Relaxed point defects in Sr4Zr3O10 (Pbca)

Each is one defect in a periodic cell, named by the atoms that it adds and removes. Nearby atoms may have rearranged, and its site needn't be the most stable one. Unless it was free, the lattice is the bulk crystal's, which may come from another functional.

Zr in place of one O atom (O159Sr64Zr49, charge +5, atomic moments summing to 0.3 μB), loosely relaxed in r2SCAN:
272
Lattice="0 11.6633 0 -11.6338 5.8316 0 0 0 29.1255" pbc="T T T"
O -1.294 1.65 0.323
O -7.494 4.549 0.322
O -1.284 7.471 0.321
O -7.443 10.384 0.327
O -1.655 10.407 0.264
O -7.113 13.295 0.306
O -1.645 4.554 0.378
O -7.099 7.472 0.353
Sr -2.937 6.035 1.922
Sr -2.882 11.816 1.926
Sr -5.911 3.057 1.963
Sr -0.036 3.052 1.954
O -5.417 5.639 2.031
O -11.287 5.795 2.044
Sr -8.749 6.006 1.974
O -9.185 8.714 2.047
O -3.274 8.755 2.002
Sr -5.829 8.91 2.003
Sr -0.048 8.93 1.952
Sr -8.665 11.806 1.961
O -3.343 2.84 2.098
O -11.228 11.642 2.101
O -5.394 11.656 2.064
O -9.19 14.402 2.072
O -7.5 4.55 3.792
O -7.186 7.451 3.753
O -7.413 10.387 3.832
O -1.661 10.438 3.813
O -1.667 4.619 3.931
O -7.149 13.309 3.853
O -1.295 1.711 3.955
Zr -2.959 2.978 4.031
Zr -5.906 5.839 4.033
O -1.374 7.438 3.968
Zr -2.96 8.859 4.009
Zr -11.618 11.685 4.036
O -4.389 7.314 4.111
Zr -8.729 8.775 4.059
Zr -5.801 11.727 4.117
Zr 0 11.66 4.073
Zr -8.796 14.571 4.127
O -10.411 15.866 4.326
O -10.033 7.138 4.36
O -10.374 10.082 4.428
O -4.503 10.147 4.386
O -4.492 4.31 4.476
O -10.131 12.991 4.639
O -4.205 13.083 4.58
Sr -3.079 6.115 5.589
Sr -11.522 8.454 5.818
Sr -5.886 8.669 5.931
Sr -8.659 5.721 5.961
Sr -0.124 8.74 5.976
Sr -8.609 11.481 5.972
Sr -2.881 11.472 5.989
Sr -5.932 14.488 5.961
O -6.119 6.023 6.134
O -2.692 8.761 6.144
O -8.43 8.822 6.16
O -6.176 11.73 6.166
O -0.347 11.682 6.189
O -8.365 14.813 6.155
O -2.37 3.243 6.493
O -0.541 5.771 6.49
Zr -1.655 4.644 7.646
O -3.176 5.841 8.151
O -5.655 2.868 8.411
O -9.026 5.9 8.384
O -5.571 8.803 8.394
O -3.354 11.624 8.418
O -8.712 11.831 8.409
O -11.17 14.591 8.399
Sr -5.744 5.666 8.538
Sr -8.616 14.503 8.531
Sr -8.533 8.535 8.566
Sr -3.027 8.685 8.564
Sr -5.889 11.472 8.554
Sr -11.538 17.26 8.584
Sr -3.285 2.366 8.69
Sr -11.055 12.083 8.717
O -1.528 4.209 9.648
O -1.304 1.344 10.038
O -1.254 7.095 10.13
O -1.57 10.025 10.114
O -7.047 7.045 10.183
O -7.436 4.185 10.263
O -7.44 9.935 10.286
O -6.987 12.854 10.403
Zr -0.009 2.92 10.536
Zr -8.695 5.817 10.455
Zr -2.832 5.815 10.523
Zr -5.798 8.688 10.492
Zr -8.602 11.625 10.544
Zr -2.879 11.571 10.517
Zr -11.61 14.61 10.51
Zr -5.842 14.551 10.534
O -4.386 4.428 10.589
O -4.132 7.354 10.635
O -10.019 7.535 10.557
O -10.399 10.418 10.554
O -9.963 13.266 10.725
O -4.455 10.262 10.799
O -4.192 13.209 10.816
O -10.364 16.244 10.765
O -0.438 2.88 12.44
O -2.39 5.581 12.438
O -8.361 5.801 12.512
O -6.177 8.537 12.521
O -0.392 8.635 12.51
O -2.425 11.532 12.514
Sr -11.565 5.942 12.638
Sr -5.828 5.905 12.599
Sr -8.668 8.826 12.604
Sr -2.92 8.878 12.613
O -8.326 11.466 12.552
Sr -11.506 11.835 12.604
Sr -5.769 11.788 12.599
O -6.19 14.577 12.552
Sr -8.73 14.743 12.599
Sr -2.988 2.975 12.663
O -4.504 4.502 14.236
O -10.013 7.441 14.212
O -4.143 7.395 14.202
O -4.504 10.32 14.224
O -9.964 13.267 14.235
O -10.356 10.35 14.258
O -4.198 13.229 14.266
O -10.344 16.177 14.263
Zr -8.722 5.814 14.619
Zr -2.885 5.777 14.613
Zr -11.609 8.728 14.637
Zr -5.775 8.691 14.602
Zr -8.708 11.616 14.628
Zr -2.891 11.613 14.614
Zr -11.605 14.537 14.613
Zr -5.81 14.552 14.634
O -1.23 1.215 14.814
O -1.208 7.013 14.803
O -7.475 4.142 14.858
O -1.663 4.095 14.863
O -7.046 7.035 14.861
O -7.442 9.944 14.858
O -1.643 9.943 14.861
O -7.052 12.877 14.856
O -5.384 3.018 16.626
O -9.15 5.942 16.618
O -3.282 5.905 16.601
O -11.207 8.815 16.613
O -5.366 8.795 16.612
O -9.13 11.728 16.626
O -3.29 11.725 16.615
O -11.217 14.623 16.619
Sr -2.869 2.732 16.673
Sr -5.822 5.668 16.669
Sr -0.015 5.662 16.669
Sr -8.671 8.578 16.669
Sr -2.851 8.567 16.671
Sr -5.822 11.475 16.657
Sr -0.026 11.48 16.661
Sr -8.691 14.398 16.66
O -1.254 1.259 18.381
O -7.45 4.179 18.375
O -1.626 4.173 18.38
O -7.076 7.094 18.379
O -1.255 7.088 18.389
O -7.434 10.009 18.376
O -1.624 10.006 18.389
O -7.069 12.922 18.373
Zr -5.805 2.914 18.718
Zr -8.723 5.831 18.714
Zr -2.898 5.822 18.725
Zr -11.616 8.742 18.73
Zr -5.793 8.74 18.714
Zr -8.713 11.658 18.723
Zr -2.899 11.658 18.721
Zr -11.614 14.571 18.725
O -4.556 4.573 18.938
O -4.141 7.479 18.932
O -10.369 10.397 18.94
O -4.552 10.399 18.93
O -9.957 13.315 18.944
O -4.147 13.317 18.928
O -10.374 16.231 18.925
O -9.965 7.488 18.952
Sr -0.042 0.147 20.574
Sr -2.855 3.065 20.581
Sr -5.866 5.981 20.576
Sr -0.039 5.979 20.581
Sr -8.653 8.898 20.578
Sr -2.847 8.897 20.575
Sr -5.854 11.814 20.574
Sr -8.665 14.738 20.58
O -0.362 2.794 20.746
O -8.359 5.71 20.741
O -2.534 5.704 20.744
O -6.159 8.62 20.739
O -0.348 8.623 20.748
O -8.344 11.535 20.745
O -2.541 11.545 20.746
O -6.17 14.46 20.742
O -11.261 5.73 22.948
O -3.283 8.634 22.942
O -3.285 2.812 22.955
O -5.474 5.715 22.956
O -9.074 8.647 22.955
O -11.26 11.548 22.955
O -5.465 11.569 22.958
O -9.079 14.466 22.957
Sr -5.774 3.077 23.138
Sr -8.773 6 23.135
Sr -2.977 5.991 23.13
Sr -11.569 8.908 23.133
Sr -5.77 8.917 23.135
Sr -8.771 11.825 23.135
Sr -2.971 11.833 23.133
Sr -11.571 14.744 23.135
O -1.26 1.672 24.745
O -1.661 4.585 24.742
O -1.259 7.495 24.737
O -1.657 10.417 24.741
O -7.482 4.585 24.774
O -7.072 7.506 24.763
O -7.471 10.42 24.769
O -7.076 13.336 24.775
Zr -0.009 0.02 24.976
Zr -2.908 2.936 24.982
Zr -5.833 5.848 24.991
Zr -0.013 5.845 24.978
Zr -8.721 8.767 24.992
Zr -2.906 8.764 24.969
Zr -5.823 11.683 24.996
Zr -8.728 14.594 24.994
O -4.553 4.2 25.322
O -9.995 7.115 25.307
O -4.186 7.114 25.302
O -10.371 10.028 25.313
O -4.549 10.03 25.31
O -10.007 12.944 25.317
O -4.176 12.949 25.317
O -10.376 15.86 25.31
Sr -8.764 5.676 27.049
Sr -2.971 5.693 27.035
Sr -11.593 8.602 27.039
Sr -5.804 8.605 27.045
Sr -8.746 11.527 27.049
Sr -2.94 11.515 27.041
Sr -11.6 14.426 27.042
Sr -5.821 14.434 27.047
O -2.48 3.041 27.082
O -6.243 5.94 27.082
O -0.444 5.919 27.081
O -2.49 8.835 27.051
O -8.325 8.861 27.086
O -6.225 11.778 27.083
O -0.416 11.787 27.064
O -8.353 14.678 27.089
O -4.58 4.161 28.817
O -9.978 7.083 28.839
O -4.574 10.003 28.817
O -10 12.899 28.818
O -4.149 12.921 28.843
O -4.169 7.077 28.865
O -10.408 9.997 28.862
O -10.424 15.818 28.875
Zr -0.019 0.015 29.072
Zr -2.916 2.932 29.064
Zr -5.851 5.826 29.1
Zr -0.023 5.832 29.07
Zr -8.723 8.754 29.101
Zr -2.909 8.759 29.051
Zr -5.815 11.669 29.099
Zr -8.755 14.57 29.111

Zr in place of one O atom (O159Sr64Zr49, charge -1, atomic moments summing to 2 μB), loosely relaxed in r2SCAN:
272
Lattice="0 11.6633 0 -11.6338 5.8316 0 0 0 29.1255" pbc="T T T"
Zr -0.038 2.865 0.008
Zr -2.923 8.707 0
Zr -8.74 8.788 0.007
Zr -11.593 11.617 0.027
Zr -8.734 14.577 0.006
O -1.63 1.293 0.213
O -1.679 4.524 0.198
O -7.484 4.56 0.341
O -1.387 7.355 0.346
O -7.086 7.457 0.315
O -7.51 10.432 0.279
O -7.111 13.307 0.334
O -1.587 10.224 0.368
Sr -5.871 3.088 2.016
Sr -2.819 5.939 2.031
Sr -8.717 6.045 1.999
Sr -0.048 8.829 1.993
Sr -5.893 8.91 2.023
O -5.427 11.574 2.049
Sr -2.883 11.742 2.045
Sr -8.698 11.824 2.029
O -3.355 2.839 2.061
O -11.241 5.665 2.081
O -5.372 5.748 2.052
O -3.367 8.631 2.068
O -9.155 14.47 2.079
O -8.917 8.695 2.162
O -11.253 11.678 2.156
Sr -11.379 8.986 2.731
O -7.473 4.624 3.801
O -1.296 1.611 3.905
O -1.588 4.551 3.938
O -6.998 7.521 3.931
O -1.252 7.532 3.87
O -1.644 10.388 3.868
O -7.474 10.477 3.894
O -7.052 13.362 3.852
Zr -2.925 2.901 4.116
Zr -5.78 5.819 4.11
Zr -2.94 8.736 4.118
Zr -5.79 11.679 4.126
Zr -8.71 14.61 4.138
Zr -11.618 17.462 4.125
Zr -8.613 8.776 4.232
Zr -11.607 11.76 4.236
O -4.553 4.165 4.381
O -4.124 7.06 4.418
O -10.041 7.211 4.379
O -4.583 10.003 4.365
O -4.141 12.913 4.379
O -9.982 13.006 4.51
O -10.323 15.899 4.47
O -10.281 10.122 4.619
Sr -2.881 5.637 6.03
Sr -8.636 5.708 5.992
Sr -5.753 8.544 6.042
Sr -0.105 8.687 6.02
Sr -2.849 11.521 6.002
Sr -8.607 11.565 6.024
Sr -5.833 14.439 6.016
Sr -0.089 2.725 6.063
O -2.587 2.999 6.21
O -6.123 5.891 6.192
O -2.622 8.9 6.199
O -6.118 11.822 6.198
O -0.349 11.752 6.213
O -8.291 14.745 6.197
O -0.445 6.072 6.256
O -8.222 8.814 6.263
O -5.446 3.035 8.421
O -9.066 5.941 8.404
O -3.293 5.955 8.421
O -11.251 8.867 8.406
O -5.416 8.872 8.43
O -9.072 11.8 8.408
O -3.261 11.789 8.414
O -11.261 14.715 8.411
Sr -2.971 2.75 8.588
Sr -5.77 5.651 8.575
Sr -8.757 8.589 8.591
Sr -2.941 8.583 8.579
Sr -11.559 11.528 8.575
Sr -5.742 11.5 8.571
Sr -8.768 14.443 8.556
Sr -11.558 17.337 8.585
O -1.238 1.263 10.195
O -7.472 4.17 10.201
O -1.649 4.178 10.184
O -7.055 7.091 10.195
O -1.241 7.093 10.191
O -7.462 10.009 10.197
O -1.649 10.007 10.2
O -7.046 12.915 10.198
Zr 0 2.923 10.448
Zr -2.897 5.832 10.45
Zr -8.702 11.669 10.447
Zr -8.707 5.832 10.452
Zr -5.807 8.748 10.456
Zr -2.891 11.663 10.452
Zr -11.63 14.582 10.451
Zr -5.817 14.576 10.457
O -4.552 4.577 10.775
O -9.975 7.494 10.761
O -4.152 7.497 10.787
O -10.362 10.411 10.761
O -4.548 10.414 10.779
O -9.972 13.329 10.761
O -4.154 13.328 10.773
O -10.368 16.246 10.769
O -0.411 2.828 12.518
Sr -2.928 3.092 12.53
O -8.295 5.737 12.521
O -2.471 5.728 12.521
Sr -11.596 6.014 12.527
Sr -5.782 6.011 12.529
O -0.411 8.649 12.52
O -6.238 8.653 12.523
Sr -8.747 8.928 12.525
Sr -2.924 8.929 12.531
O -8.301 11.571 12.521
O -2.471 11.571 12.523
Sr -11.594 11.84 12.525
Sr -5.785 11.839 12.528
O -6.239 14.479 12.524
Sr -8.749 14.758 12.528
O -4.565 4.588 14.248
O -9.964 7.508 14.249
O -4.148 7.504 14.247
O -4.563 10.42 14.247
O -4.149 13.336 14.248
O -10.383 10.423 14.253
O -9.963 13.339 14.254
O -10.382 16.255 14.251
Zr -5.811 2.921 14.564
Zr -8.719 5.839 14.566
Zr -2.902 5.837 14.56
Zr -11.627 8.754 14.564
Zr -5.81 8.754 14.562
Zr -8.719 11.67 14.567
Zr -2.903 11.67 14.563
Zr -11.627 14.586 14.564
O -1.239 1.256 14.873
O -7.474 4.171 14.877
O -1.656 4.169 14.878
O -7.056 7.087 14.876
O -1.24 7.087 14.875
O -7.474 10.002 14.875
O -1.657 10.002 14.874
O -7.058 12.918 14.879
Sr -2.875 2.75 16.602
O -5.386 3.021 16.603
Sr -5.842 5.665 16.6
Sr -0.024 5.664 16.599
O -9.146 5.947 16.605
O -3.329 5.937 16.603
Sr -8.692 8.584 16.599
Sr -2.874 8.581 16.598
O -11.207 8.851 16.608
O -5.384 8.859 16.601
Sr -5.84 11.5 16.603
Sr -0.024 11.501 16.6
O -9.146 11.767 16.608
O -3.326 11.772 16.604
Sr -8.695 14.41 16.598
O -11.207 14.689 16.605
O -7.467 4.178 18.342
O -1.257 1.265 18.355
O -1.645 4.185 18.365
O -7.072 7.102 18.358
O -1.255 7.096 18.354
O -7.463 10.012 18.354
O -1.649 10.013 18.358
O -7.075 12.929 18.357
Zr -5.812 2.928 18.673
Zr -8.723 5.841 18.678
Zr -2.918 5.845 18.672
Zr -11.623 8.753 18.679
Zr -5.8 8.763 18.669
Zr -8.73 11.673 18.683
Zr -2.916 11.674 18.677
Zr -11.626 14.593 18.674
O -4.57 4.589 18.926
O -9.975 7.493 18.943
O -4.146 7.51 18.918
O -10.38 10.408 18.936
O -4.573 10.427 18.926
O -9.977 13.327 18.932
O -4.155 13.336 18.93
O -10.378 16.244 18.932
Sr -0.058 0.148 20.549
Sr -2.872 3.096 20.545
Sr -0.07 6.011 20.523
Sr -8.642 8.911 20.532
Sr -8.674 14.749 20.549
Sr -5.847 6.014 20.561
Sr -2.86 8.908 20.57
Sr -5.868 11.839 20.559
O -0.387 2.798 20.714
O -8.329 5.712 20.709
O -2.562 5.737 20.719
O -6.162 8.636 20.707
O -0.371 8.638 20.71
O -8.351 11.55 20.72
O -2.542 11.544 20.715
O -6.192 14.47 20.705
O -3.351 2.84 22.899
O -11.225 5.626 22.89
O -5.459 5.736 22.939
O -9.052 8.608 22.885
O -3.299 8.595 22.94
O -5.447 11.541 22.924
O -11.317 11.632 22.886
O -9.04 14.455 22.925
Sr -11.534 8.943 23.046
Sr -5.825 3.114 23.096
Sr -8.768 5.998 23.099
Sr -2.968 5.978 23.135
Sr -5.761 8.914 23.102
Sr -8.802 11.813 23.127
Sr -2.98 11.806 23.105
Sr -11.548 14.691 23.102
O -1.303 1.594 24.566
O -1.564 4.479 24.748
O -7.473 4.585 24.705
O -7.046 7.495 24.707
O -1.283 7.483 24.701
O -7.434 10.387 24.657
O -1.654 10.365 24.666
O -7.057 13.321 24.736
Zr -2.974 2.896 24.943
Zr -0.024 11.612 24.931
Zr -5.826 5.843 25.014
Zr -0.009 5.903 24.966
Zr -2.925 8.749 25.009
Zr -8.662 8.757 24.964
Zr -5.826 11.657 24.989
Zr -8.695 14.601 24.996
O -10.247 10.134 25.095
O -10.03 7.139 25.196
O -4.584 4.154 25.254
O -4.144 7.049 25.327
O -4.58 9.975 25.289
O -4.146 12.872 25.27
O -10 12.974 25.252
O -10.361 15.838 25.275
Sr -0.095 2.865 26.364
O -2.574 2.954 27.001
O -0.351 5.951 27.033
O -8.315 8.839 27.037
Sr -8.777 11.523 27.04
O -6.272 11.711 27.041
O -0.374 11.688 27.007
Sr -2.891 5.638 27.147
Sr -8.829 5.707 27.108
O -6.299 5.913 27.054
Sr -5.796 8.589 27.114
O -2.489 8.862 27.064
Sr -2.915 11.566 27.149
Sr -11.606 14.427 27.093
Sr -5.798 14.413 27.084
O -8.313 14.658 27.065
O -4.22 7.098 28.742
O -4.34 12.983 28.707
O -4.601 4.191 28.786
O -4.559 10.026 28.839
O -9.984 12.902 28.836
O -10.348 15.818 28.771
O -9.985 7.074 28.933
Zr -2.98 2.878 29.122
Zr -5.838 5.832 29.111
Zr -0.031 11.614 29.111
Zr -5.85 11.666 29.107
